Relaxed structures from a DFT study of a free-standing (100) film of 3 cation layers cut from tetragonal (P42/nmc) ZrO2; indexed on a 3.6 × 3.6 × 5.2 Å cell, bare

They can include metastable forms, forms that only their symmetry keeps from distorting, and reference structures, such as a clean host or a free molecule. Many lattices were held, and may come from another functional. Learned potentials proposed many of the starting structures, and made any amorphous part.

A film (12 O and 6 Zr atoms), relaxed in r2SCAN+rVV10:
18
Lattice="5.2038 0 0 0 7.1895 0 0 0 19.2" pbc="T T F"
O 3.299 1.874 6.983
O 0.91 4.767 7.432
O 3.432 5.549 7.822
Zr 2.368 3.497 7.906
Zr 2.654 0.32 7.966
O 1.189 1.765 8.282
Zr 5.047 5.281 9.064
O 3.921 3.383 9.352
O 3.912 0.457 9.533
O 1.339 6.728 9.665
O 1.323 3.807 9.846
Zr 0.198 1.909 10.132
O 4.058 5.422 10.916
Zr 2.595 6.869 11.235
Zr 2.876 3.692 11.29
O 1.81 1.64 11.375
O 4.329 2.415 11.763
O 1.949 5.316 12.217

A film (12 O and 6 Zr atoms), relaxed in r2SCAN+rVV10:
18
Lattice="5.2038 0 0 0 7.1895 0 0 0 19.2" pbc="T T F"
O 1.895 2.366 6.996
O 4.229 4.638 7.467
O 1.568 5.939 7.552
Zr 2.337 0.68 7.885
O 4.232 0.327 8.011
Zr 2.438 4.029 7.98
Zr 4.999 5.821 8.811
O 3.238 2.619 9.351
O 1.218 0.405 9.587
O 0.899 4.008 9.595
O 3.216 5.438 9.862
Zr 5.013 2.182 10.394
O 4.25 0.492 11.193
Zr 2.456 3.958 11.216
Zr 2.36 0.093 11.28
O 1.595 2.051 11.617
O 4.252 3.377 11.737
O 1.908 5.623 12.204
